Relaxed structures from a DFT study of H at the coincidence interface of Ru(0001) with Ti(0001)

They can include metastable forms and reference structures, such as a clean host or a free molecule. Learned potentials proposed many of the starting structures, and made any amorphous part.

A periodic cell (HRu96Ti52), relaxed in r2SCAN with the first 29 atoms held:
149
Lattice="10.8168 0 0 -5.4084 9.3676 0 -5.4084 3.1225 21.8611" pbc="T T T"
Ti -4.581 6.018 18.827
Ti 5.49 3.174 18.908
Ti -2.504 3.744 18.884
Ti 0.239 4.628 18.886
Ti 3.228 5.356 18.884
Ti -1.746 6.794 18.908
Ti 1.175 7.486 18.897
Ti -6.671 8.085 18.908
Ti -3.651 8.953 18.884
Ti -0.779 9.666 18.897
Ti -8.731 10.269 18.897
Ti -5.787 10.888 18.886
Ti -2.787 11.906 18.886
Ru 3.575 4.398 21.034
Ru -4.574 4.484 21.018
Ru -1.848 4.523 21.034
Ru -5.912 6.779 21.018
Ru -3.257 6.791 21.018
Ru -0.455 6.775 21.002
Ru 2.245 6.794 21.012
Ru -4.653 9.132 21.034
Ru -1.913 9.085 21.012
Ru 0.827 9.14 21.046
Ru -7.3 9.213 21.002
Ru -0.58 11.433 21.002
Ru -8.667 11.541 21.012
Ru 0.93 4.431 21.095
Ru -3.303 11.407 21.095
Ru -5.962 11.584 21.095
Ru -0.524 2.112 1.32
Ru 2.183 2.115 1.32
Ru 4.906 2.117 1.34
Ru 7.612 2.124 1.348
Ru 3.546 4.439 1.31
Ru -1.868 4.478 1.31
Ru 0.826 4.458 1.32
Ru 6.255 4.456 1.308
Ru -3.236 6.815 1.308
Ru -0.536 6.816 1.339
Ru 2.178 6.774 1.347
Ru 4.875 6.784 1.308
Ru -4.603 9.138 1.31
Ru 3.524 9.121 1.34
Ru -1.896 9.156 1.347
Ru 0.828 9.141 1.362
Ru 0.828 1.335 3.433
Ru 3.529 1.343 3.436
Ru 8.951 1.335 3.437
Ru -0.523 3.676 3.432
Ru 2.181 3.675 3.432
Ru 4.889 3.681 3.427
Ru 7.599 3.684 3.432
Ru -1.881 6.019 3.427
Ru 0.824 6.01 3.436
Ru 3.536 6.006 3.432
Ru 6.237 6.018 3.436
Ru -3.239 8.364 3.432
Ru 4.887 8.355 3.427
Ru 6.244 1.342 3.453
Ru -0.533 8.361 3.453
Ru 2.184 8.351 3.453
Ru -0.522 2.115 5.59
Ru 2.183 2.115 5.59
Ru 4.875 2.109 5.585
Ru 7.588 2.111 5.591
Ru -1.871 4.449 5.585
Ru 0.831 4.457 5.589
Ru 3.526 4.458 5.584
Ru 6.232 4.45 5.568
Ru -3.216 6.797 5.569
Ru -0.51 6.792 5.585
Ru 2.182 6.803 5.591
Ru 4.885 6.808 5.569
Ru -4.572 9.147 5.585
Ru -1.869 9.14 5.591
Ru 0.83 9.141 5.583
Ru 3.535 9.154 5.585
Ru 0.833 1.333 7.702
Ru 3.527 1.313 7.715
Ru 6.218 1.348 7.707
Ru -1.887 1.352 7.715
Ru -3.249 3.672 7.679
Ru -0.524 3.676 7.701
Ru 2.184 3.68 7.701
Ru 4.864 3.667 7.674
Ru -4.577 6.018 7.665
Ru -1.852 6.004 7.675
Ru 0.855 6.022 7.713
Ru 3.543 6.04 7.679
Ru -3.21 8.342 7.68
Ru -0.522 8.335 7.706
Ru -5.928 8.386 7.675
Ru 2.205 8.372 7.707
Ru -1.902 4.391 9.842
Ru 3.494 4.515 9.842
Ru 6.134 4.483 9.793
Ru -3.192 6.694 9.795
Ru 4.965 6.878 9.794
Ru -4.505 9.149 9.844
Ru 0.832 9.141 9.771
Ru -0.489 2.124 9.867
Ru 2.161 2.14 9.866
Ru 4.825 2.12 9.873
Ru 7.516 2.146 9.88
Ru 0.823 4.426 9.867
Ru -0.49 6.743 9.873
Ru 2.249 6.85 9.882
Ru -1.862 9.061 9.881
Ru 3.57 9.194 9.876
H 0.827 9.142 11.477
Ti -2.004 2.118 11.963
Ti 3.837 3.569 12.005
Ti -3.993 4.297 12.011
Ti -1.259 5.169 12.002
Ti 1.567 5.743 11.96
Ti 4.447 6.376 12.007
Ti -3.385 7.392 12.01
Ti -0.499 7.972 12.044
Ti 2.503 8.582 12.045
Ti -5.504 9.326 12.004
Ti -2.488 10.202 11.964
Ti 0.476 10.875 12.045
Ti 0.829 2.898 12.066
Ti 2.515 2.437 14.325
Ti 5.403 3.177 14.307
Ti -2.464 3.804 14.303
Ti 0.382 4.593 14.325
Ti 3.259 5.295 14.3
Ti -4.583 6.019 14.267
Ti -1.706 6.721 14.305
Ti 1.234 7.437 14.291
Ti -6.627 8.158 14.305
Ti -3.721 8.961 14.302
Ti -0.855 9.642 14.291
Ti 2.101 10.35 14.29
Ti -5.827 11.033 14.326
Ti 0.827 2.898 16.628
Ti 3.78 3.637 16.588
Ti -4.127 4.336 16.566
Ti -1.289 5.084 16.587
Ti 1.647 5.768 16.607
Ti -6.264 6.466 16.566
Ti -3.351 7.253 16.566
Ti -0.434 7.944 16.608
Ti 2.493 8.648 16.607
Ti -5.417 9.337 16.588
Ti -2.503 10.122 16.609
Ti 0.421 10.83 16.608
Ti -7.477 11.536 16.608

A periodic cell (HRu95Ti52), relaxed in r2SCAN with the first 29 atoms held:
148
Lattice="10.8168 0 0 -5.4084 9.3676 0 -5.4084 3.1225 21.8611" pbc="T T T"
Ti -4.581 6.018 18.827
Ti 5.49 3.174 18.908
Ti -2.504 3.744 18.884
Ti 0.239 4.628 18.886
Ti 3.228 5.356 18.884
Ti -1.746 6.794 18.908
Ti 1.175 7.486 18.897
Ti -6.671 8.085 18.908
Ti -3.651 8.953 18.884
Ti -0.779 9.666 18.897
Ti -8.731 10.269 18.897
Ti -5.787 10.888 18.886
Ti -2.787 11.906 18.886
Ru 3.575 4.398 21.034
Ru -4.574 4.484 21.018
Ru -1.848 4.523 21.034
Ru -5.912 6.779 21.018
Ru -3.257 6.791 21.018
Ru -0.455 6.775 21.002
Ru 2.245 6.794 21.012
Ru -4.653 9.132 21.034
Ru -1.913 9.085 21.012
Ru 0.827 9.14 21.046
Ru -7.3 9.213 21.002
Ru -0.58 11.433 21.002
Ru -8.667 11.541 21.012
Ru 0.93 4.431 21.095
Ru -3.303 11.407 21.095
Ru -5.962 11.584 21.095
Ru -0.51 2.107 1.335
Ru 2.196 2.108 1.322
Ru 3.56 4.433 1.312
Ru 6.276 4.449 1.312
Ru -1.854 4.469 1.316
Ru 0.84 4.454 1.322
Ru -3.219 6.808 1.323
Ru -0.52 6.812 1.343
Ru 2.19 6.771 1.347
Ru 4.889 6.781 1.307
Ru -4.587 9.134 1.313
Ru 3.539 9.117 1.341
Ru 4.922 2.111 1.352
Ru 7.628 2.124 1.351
Ru 0.842 9.136 1.364
Ru -1.881 9.151 1.351
Ru 0.855 1.325 3.444
Ru 3.558 1.332 3.444
Ru 8.978 1.324 3.44
Ru -0.492 3.664 3.433
Ru 2.204 3.664 3.432
Ru 4.916 3.671 3.422
Ru -1.848 6.005 3.428
Ru 0.851 6.002 3.444
Ru 3.561 6.001 3.424
Ru 6.265 6.013 3.425
Ru -3.211 8.356 3.437
Ru 4.912 8.353 3.428
Ru 6.278 1.333 3.452
Ru 7.629 3.672 3.462
Ru 2.211 8.343 3.461
Ru -0.504 8.354 3.461
Ru -0.486 2.1 5.619
Ru 2.224 2.104 5.588
Ru 4.929 2.082 5.582
Ru 7.635 2.094 5.609
Ru -1.81 4.436 5.596
Ru 0.873 4.438 5.598
Ru 3.556 4.455 5.567
Ru 6.26 4.45 5.557
Ru -3.162 6.78 5.567
Ru -0.466 6.78 5.596
Ru 2.226 6.787 5.593
Ru 4.916 6.801 5.554
Ru -4.534 9.128 5.589
Ru -1.833 9.125 5.593
Ru 0.87 9.13 5.598
Ru 3.576 9.139 5.604
H -3.19 3.674 6.532
Ru 4.856 3.625 7.627
Ru -4.521 6.058 7.614
Ru -1.827 1.32 7.738
Ru 0.902 1.3 7.714
Ru 3.584 1.29 7.719
Ru 6.285 1.326 7.731
Ru -0.417 3.646 7.739
Ru 2.247 3.663 7.708
Ru -1.794 5.981 7.686
Ru 0.923 5.991 7.723
Ru 3.606 6.015 7.688
Ru -5.873 8.349 7.696
Ru -3.159 8.31 7.689
Ru -0.468 8.325 7.718
Ru 2.245 8.342 7.724
Ru 6.493 4.276 9.336
Ru -1.854 4.27 9.776
Ru -3.104 6.63 9.826
Ru 5.084 6.755 9.841
Ru 0.876 9.087 9.842
Ru -0.421 2.044 9.867
Ru 2.237 2.079 9.872
Ru 4.903 2.148 9.863
Ru 0.991 4.403 9.943
Ru 3.689 4.497 9.89
Ru -0.401 6.71 9.858
Ru 2.306 6.808 9.875
Ru -1.805 9.047 9.909
Ru -4.444 9.11 9.88
Ru 3.656 9.111 9.899
Ru 7.587 2.055 9.951
Ti -4.416 4.453 11.656
Ti -1.427 5.241 11.902
Ti -2.189 2.205 12.041
Ti 0.603 2.927 12.024
Ti 3.471 3.614 12.03
Ti 1.432 5.83 11.997
Ti 4.23 6.527 12.005
Ti -3.51 7.397 11.999
Ti -0.558 8.033 11.989
Ti 2.317 8.719 11.985
Ti -5.592 9.388 12.019
Ti -2.607 10.203 11.996
Ti 0.351 10.82 12.012
Ti 5.313 3.198 14.225
Ti -2.645 3.925 14.227
Ti -4.711 6.031 14.216
Ti 2.349 2.452 14.335
Ti 0.261 4.593 14.291
Ti 3.167 5.334 14.328
Ti -1.759 6.784 14.279
Ti 1.135 7.505 14.273
Ti -6.776 8.214 14.292
Ti -3.852 8.966 14.32
Ti -0.963 9.676 14.293
Ti 1.962 10.357 14.344
Ti -5.936 11.08 14.344
Ti -4.205 4.345 16.52
Ti -3.404 7.25 16.55
Ti 0.779 2.923 16.633
Ti 3.746 3.636 16.572
Ti -1.355 5.091 16.557
Ti 1.569 5.784 16.601
Ti -6.306 6.503 16.559
Ti -0.479 7.97 16.608
Ti 2.445 8.65 16.615
Ti -5.49 9.355 16.59
Ti -2.568 10.13 16.611
Ti 0.345 10.865 16.609
Ti -7.536 11.588 16.593

A slab (HRu96Ti52, net moment 13.4 μB), relaxed in r2SCAN with the first 29 atoms held:
149
Lattice="10.8168 0 0 -5.4084 9.3676 0 0 0 32.56" pbc="T T F"
Ti 4.628 0.299 13.322
Ti 7.493 0.902 13.322
Ti -0.381 1.521 13.312
Ti 2.62 2.539 13.312
Ti 5.489 3.175 13.334
Ti 8.312 3.745 13.309
Ti 0.238 4.629 13.312
Ti 3.227 5.357 13.309
Ti 6.235 6.019 13.253
Ti -1.747 6.795 13.334
Ti 1.174 7.487 13.322
Ti 4.145 8.086 13.334
Ti -3.652 8.955 13.309
Ru 4.827 2.066 15.428
Ru 7.557 2.175 15.438
Ru 6.242 4.485 15.444
Ru -3.258 6.792 15.444
Ru -0.456 6.776 15.428
Ru 2.244 6.795 15.438
Ru 4.903 6.78 15.444
Ru -1.915 9.086 15.438
Ru 3.516 9.214 15.428
Ru 2.104 2.04 15.521
Ru -0.555 2.217 15.521
Ru 0.929 4.432 15.521
Ru 3.573 4.399 15.46
Ru -1.849 4.524 15.46
Ru -4.655 9.133 15.46
Ru 0.826 9.141 15.472
H 0.828 9.143 5.441
Ti 10.798 0.019 6.504
Ti 2.901 0.748 6.537
Ti 5.837 1.412 6.48
Ti 8.745 2.176 6.535
Ti 0.828 2.897 6.513
Ti 3.742 3.603 6.504
Ti 6.649 4.332 6.503
Ti -1.243 5.068 6.504
Ti 1.652 5.769 6.537
Ti 4.566 6.505 6.502
Ti -3.326 7.224 6.503
Ti -0.391 7.977 6.478
Ti 2.446 8.67 6.479
Ti 4.572 0.253 8.679
Ti 7.485 0.976 8.679
Ti -0.396 1.694 8.691
Ti 2.481 2.441 8.691
Ti 5.405 3.119 8.658
Ti 8.315 3.875 8.668
Ti 0.396 4.558 8.691
Ti 3.34 5.29 8.668
Ti 6.236 6.021 8.657
Ti -1.653 6.75 8.657
Ti 1.243 7.463 8.679
Ti 4.139 8.188 8.658
Ti -3.764 8.894 8.668
Ti 2.895 0.753 11.044
Ti 8.753 2.177 11.044
Ti 3.795 3.633 11.024
Ti 6.673 4.319 11.012
Ti -1.296 5.099 11.025
Ti 1.648 5.759 11.044
Ti 4.543 6.489 11.012
Ti -3.329 7.249 11.012
Ti 5.387 9.325 11.025
Ti 5.826 1.467 11.053
Ti 0.827 2.896 11.075
Ti -0.437 7.941 11.053
Ti 2.497 8.649 11.054
Ru 2.172 0.527 17.631
Ru 4.87 0.539 17.597
Ru 7.577 0.572 17.597
Ru 10.275 0.572 17.625
Ru 0.825 2.896 17.649
Ru 3.521 2.876 17.625
Ru 6.21 2.894 17.599
Ru 8.915 2.914 17.631
Ru -0.505 5.242 17.625
Ru 2.203 5.249 17.631
Ru 4.882 5.237 17.608
Ru 7.587 5.24 17.609
Ru -1.865 7.561 17.599
Ru 0.843 7.58 17.596
Ru 3.538 7.603 17.598
Ru 6.231 7.582 17.609
Ru -0.539 2.12 19.729
Ru 2.179 2.103 19.728
Ru 4.882 2.107 19.71
Ru 7.574 2.121 19.715
Ru -1.88 4.468 19.721
Ru 0.834 4.465 19.728
Ru 3.538 4.452 19.72
Ru 6.234 4.457 19.716
Ru -3.231 6.8 19.716
Ru -0.52 6.804 19.711
Ru 2.187 6.806 19.715
Ru 4.88 6.8 19.716
Ru -4.593 9.136 19.72
Ru -1.878 9.129 19.715
Ru 0.825 9.141 19.712
Ru 3.521 9.145 19.711
Ru 2.174 0.553 21.871
Ru 4.878 0.553 21.863
Ru 7.582 0.558 21.863
Ru 10.287 0.556 21.87
Ru 0.823 2.897 21.865
Ru 3.527 2.896 21.871
Ru 6.229 2.899 21.871
Ru 8.934 2.899 21.871
Ru -0.527 5.239 21.87
Ru 2.178 5.24 21.871
Ru 4.88 5.24 21.871
Ru 7.583 5.239 21.871
Ru -1.881 7.578 21.871
Ru 0.826 7.581 21.863
Ru 3.53 7.583 21.871
Ru 6.233 7.58 21.871
Ru -0.53 2.116 24.013
Ru 2.175 2.115 24.013
Ru 4.88 2.114 24.009
Ru 7.582 2.116 24.01
Ru -1.88 4.459 24.014
Ru 0.824 4.458 24.013
Ru 3.528 4.456 24.014
Ru 6.232 4.458 24.014
Ru -3.233 6.8 24.015
Ru -0.528 6.801 24.009
Ru 2.176 6.8 24.01
Ru 4.879 6.799 24.014
Ru -4.587 9.142 24.014
Ru -1.88 9.141 24.01
Ru 0.823 9.142 24.01
Ru 3.525 9.142 24.009
Ru 2.175 0.555 26.056
Ru 4.882 0.555 26.056
Ru 7.583 0.554 26.056
Ru 10.287 0.555 26.057
Ru 0.824 2.897 26.054
Ru 3.528 2.896 26.057
Ru 6.234 2.895 26.057
Ru 8.937 2.898 26.057
Ru -0.527 5.24 26.057
Ru 2.176 5.238 26.056
Ru 4.881 5.238 26.057
Ru 7.585 5.24 26.057
Ru -1.88 7.583 26.057
Ru 0.823 7.583 26.056
Ru 3.526 7.58 26.057
Ru 6.231 7.581 26.057

A slab (HRu96Ti52, net moment 13.5 μB), relaxed in r2SCAN with the first 29 atoms held:
149
Lattice="10.8168 0 0 -5.4084 9.3676 0 0 0 32.56" pbc="T T F"
Ti 4.628 0.299 13.322
Ti 7.493 0.902 13.322
Ti -0.381 1.521 13.312
Ti 2.62 2.539 13.312
Ti 5.489 3.175 13.334
Ti 8.312 3.745 13.309
Ti 0.238 4.629 13.312
Ti 3.227 5.357 13.309
Ti 6.235 6.019 13.253
Ti -1.747 6.795 13.334
Ti 1.174 7.487 13.322
Ti 4.145 8.086 13.334
Ti -3.652 8.955 13.309
Ru 4.827 2.066 15.428
Ru 7.557 2.175 15.438
Ru 6.242 4.485 15.444
Ru -3.258 6.792 15.444
Ru -0.456 6.776 15.428
Ru 2.244 6.795 15.438
Ru 4.903 6.78 15.444
Ru -1.915 9.086 15.438
Ru 3.516 9.214 15.428
Ru 2.104 2.04 15.521
Ru -0.555 2.217 15.521
Ru 0.929 4.432 15.521
Ru 3.573 4.399 15.46
Ru -1.849 4.524 15.46
Ru -4.655 9.133 15.46
Ru 0.826 9.141 15.472
H 6.235 6.019 5.422
Ti -0.01 0.048 6.524
Ti 2.921 0.726 6.506
Ti 5.844 1.459 6.518
Ti 8.717 2.167 6.505
Ti 0.827 2.896 6.505
Ti 3.711 3.596 6.523
Ti 6.64 4.413 6.484
Ti -1.221 5.044 6.524
Ti 1.659 5.795 6.506
Ti 4.643 6.471 6.484
Ti -3.393 7.172 6.483
Ti -0.437 7.96 6.517
Ti 2.481 8.637 6.518
Ti 4.57 0.273 8.681
Ti 7.501 0.966 8.681
Ti -0.424 1.725 8.685
Ti 2.467 2.399 8.686
Ti 5.416 3.148 8.655
Ti 8.297 3.843 8.657
Ti 0.438 4.565 8.685
Ti 3.321 5.321 8.658
Ti 6.236 6.019 8.736
Ti -1.685 6.745 8.655
Ti 1.227 7.449 8.681
Ti 4.158 8.164 8.655
Ti -3.729 8.892 8.657
Ti 2.895 0.754 11.047
Ti 8.754 2.175 11.047
Ti 3.796 3.64 11.016
Ti 6.684 4.301 11.016
Ti -1.303 5.096 11.016
Ti 1.647 5.758 11.047
Ti 4.523 6.488 11.016
Ti -3.32 7.267 11.016
Ti 5.393 9.32 11.016
Ti 5.828 1.468 11.054
Ti 0.827 2.896 11.074
Ti -0.438 7.941 11.054
Ti 2.497 8.646 11.055
Ru 2.172 0.527 17.63
Ru 4.87 0.539 17.597
Ru 7.577 0.572 17.597
Ru 10.275 0.572 17.625
Ru 0.825 2.896 17.649
Ru 3.521 2.876 17.625
Ru 6.209 2.894 17.599
Ru 8.915 2.914 17.631
Ru -0.505 5.242 17.624
Ru 2.203 5.249 17.63
Ru 4.882 5.237 17.608
Ru 7.587 5.24 17.608
Ru -1.865 7.561 17.599
Ru 0.843 7.58 17.596
Ru 3.538 7.603 17.598
Ru 6.231 7.582 17.608
Ru -0.539 2.12 19.728
Ru 2.179 2.103 19.728
Ru 4.882 2.107 19.71
Ru 7.574 2.121 19.715
Ru -1.88 4.468 19.72
Ru 0.834 4.465 19.728
Ru 3.538 4.452 19.72
Ru 6.234 4.457 19.716
Ru -3.231 6.8 19.716
Ru -0.52 6.804 19.71
Ru 2.187 6.807 19.715
Ru 4.88 6.8 19.716
Ru -4.593 9.136 19.72
Ru -1.878 9.129 19.715
Ru 0.825 9.141 19.712
Ru 3.521 9.145 19.71
Ru 2.174 0.552 21.871
Ru 4.878 0.553 21.863
Ru 7.582 0.558 21.863
Ru 10.287 0.556 21.87
Ru 0.823 2.897 21.865
Ru 3.527 2.896 21.87
Ru 6.228 2.899 21.871
Ru 8.934 2.899 21.871
Ru -0.527 5.239 21.87
Ru 2.178 5.24 21.871
Ru 4.88 5.24 21.871
Ru 7.582 5.239 21.871
Ru -1.881 7.578 21.871
Ru 0.826 7.582 21.863
Ru 3.53 7.583 21.87
Ru 6.233 7.58 21.871
Ru -0.53 2.116 24.013
Ru 2.175 2.115 24.013
Ru 4.88 2.114 24.009
Ru 7.582 2.116 24.01
Ru -1.88 4.459 24.013
Ru 0.824 4.458 24.013
Ru 3.528 4.456 24.014
Ru 6.232 4.458 24.014
Ru -3.233 6.8 24.014
Ru -0.528 6.801 24.009
Ru 2.176 6.8 24.01
Ru 4.879 6.799 24.014
Ru -4.587 9.142 24.014
Ru -1.881 9.141 24.01
Ru 0.823 9.142 24.01
Ru 3.525 9.142 24.009
Ru 2.175 0.555 26.056
Ru 4.882 0.555 26.056
Ru 7.583 0.554 26.056
Ru 10.287 0.555 26.057
Ru 0.824 2.897 26.054
Ru 3.528 2.896 26.057
Ru 6.234 2.895 26.057
Ru 8.937 2.898 26.056
Ru -0.527 5.24 26.057
Ru 2.176 5.238 26.056
Ru 4.881 5.238 26.057
Ru 7.585 5.24 26.057
Ru -1.88 7.583 26.057
Ru 0.823 7.583 26.055
Ru 3.526 7.58 26.057
Ru 6.231 7.581 26.057

A slab (HRu96Ti52, net moment 14.4 μB), relaxed in r2SCAN with the first 29 atoms held:
149
Lattice="10.8168 0 0 -5.4084 9.3676 0 0 0 32.56" pbc="T T F"
Ti 4.628 0.299 13.322
Ti 7.493 0.902 13.322
Ti -0.381 1.521 13.312
Ti 2.62 2.539 13.312
Ti 5.489 3.175 13.334
Ti 8.312 3.745 13.309
Ti 0.238 4.629 13.312
Ti 3.227 5.357 13.309
Ti 6.235 6.019 13.253
Ti -1.747 6.795 13.334
Ti 1.174 7.487 13.322
Ti 4.145 8.086 13.334
Ti -3.652 8.955 13.309
Ru 4.827 2.066 15.428
Ru 7.557 2.175 15.438
Ru 6.242 4.485 15.444
Ru -3.258 6.792 15.444
Ru -0.456 6.776 15.428
Ru 2.244 6.795 15.438
Ru 4.903 6.78 15.444
Ru -1.915 9.086 15.438
Ru 3.516 9.214 15.428
Ru 2.104 2.04 15.521
Ru -0.555 2.217 15.521
Ru 0.929 4.432 15.521
Ru 3.573 4.399 15.46
Ru -1.849 4.524 15.46
Ru -4.655 9.133 15.46
Ru 0.826 9.141 15.472
Ti -0.002 0.013 6.499
Ti 2.914 0.743 6.516
Ti 5.828 1.446 6.516
Ti 8.743 2.159 6.516
Ti 0.828 2.89 6.512
Ti 3.736 3.61 6.499
Ti 6.656 4.331 6.499
Ti -1.248 5.048 6.499
Ti 1.647 5.771 6.516
Ti 4.571 6.491 6.499
Ti -3.333 7.217 6.499
Ti -0.421 7.942 6.515
Ti 2.487 8.65 6.516
Ti 4.57 0.251 8.683
Ti 7.488 0.972 8.682
Ti -0.404 1.687 8.683
Ti 2.488 2.427 8.683
Ti 5.397 3.136 8.662
Ti 8.315 3.849 8.663
Ti 0.402 4.56 8.683
Ti 3.324 5.297 8.663
Ti 6.237 6.014 8.66
Ti -1.668 6.726 8.662
Ti 1.243 7.452 8.682
Ti 4.165 8.179 8.662
Ti -3.744 8.897 8.663
Ti 2.899 0.752 11.046
Ti 8.754 2.171 11.046
Ti 3.791 3.632 11.024
Ti 6.68 4.319 11.013
Ti -1.295 5.091 11.024
Ti 1.645 5.758 11.046
Ti 4.544 6.479 11.014
Ti -3.334 7.25 11.013
Ti 5.392 9.325 11.024
Ti 5.829 1.464 11.055
Ti 0.827 2.893 11.072
Ti -0.438 7.939 11.055
Ti 2.497 8.643 11.056
Ru 2.173 0.527 17.631
Ru 4.871 0.539 17.597
Ru 7.577 0.572 17.597
Ru 10.275 0.573 17.625
Ru 0.825 2.897 17.649
Ru 3.521 2.876 17.625
Ru 6.209 2.894 17.599
Ru 8.915 2.915 17.631
Ru -0.505 5.242 17.624
Ru 2.204 5.25 17.63
Ru 4.882 5.237 17.608
Ru 7.588 5.24 17.609
Ru -1.865 7.561 17.599
Ru 0.844 7.58 17.596
Ru 3.539 7.603 17.598
Ru 6.232 7.582 17.61
Ru -0.539 2.119 19.728
Ru 2.179 2.102 19.728
Ru 4.882 2.106 19.71
Ru 7.574 2.121 19.714
Ru -1.88 4.469 19.72
Ru 0.835 4.466 19.727
Ru 3.539 4.453 19.719
Ru 6.235 4.458 19.715
Ru -3.23 6.802 19.719
Ru -0.521 6.805 19.709
Ru 2.187 6.807 19.714
Ru 4.882 6.8 19.715
Ru -4.59 9.135 19.723
Ru -1.879 9.128 19.717
Ru 0.824 9.142 19.712
Ru 3.522 9.146 19.71
Ru 2.175 0.554 21.878
Ru 4.878 0.553 21.868
Ru 7.582 0.557 21.861
Ru 10.288 0.556 21.874
Ru 0.823 2.897 21.862
Ru 3.528 2.896 21.867
Ru 6.228 2.9 21.869
Ru 8.935 2.9 21.869
Ru -0.528 5.239 21.867
Ru 2.179 5.24 21.87
Ru 4.881 5.24 21.868
Ru 7.583 5.239 21.875
Ru -1.88 7.578 21.878
Ru 0.827 7.583 21.86
Ru 3.53 7.584 21.867
Ru 6.232 7.58 21.879
Ru -0.529 2.117 24.011
Ru 2.175 2.123 24.006
Ru 4.879 2.116 24.007
Ru 7.582 2.116 24.006
Ru -1.879 4.46 24.012
Ru 0.822 4.458 24.015
Ru 3.53 4.455 24.016
Ru 6.23 4.459 24.012
Ru -3.233 6.8 24.022
Ru -0.522 6.798 24.002
Ru 2.176 6.803 24.012
Ru 4.873 6.797 24.008
Ru -4.587 9.142 24.021
Ru -1.88 9.141 24.019
Ru 0.823 9.14 24.008
Ru 3.525 9.141 24.007
Ru 2.173 0.565 26.075
Ru 4.896 0.562 26.054
Ru 7.582 0.554 26.052
Ru 10.275 0.563 26.055
Ru 0.819 2.897 26.054
Ru 3.531 2.897 26.056
Ru 6.234 2.896 26.054
Ru 8.935 2.898 26.052
Ru -0.529 5.237 26.057
Ru 2.177 5.238 26.055
Ru 4.883 5.235 26.057
Ru 7.585 5.225 26.055
Ru -1.872 7.579 26.077
Ru 0.824 7.587 26.055
Ru 3.524 7.584 26.057
Ru 6.222 7.577 26.076
H -3.227 8.36 27.145
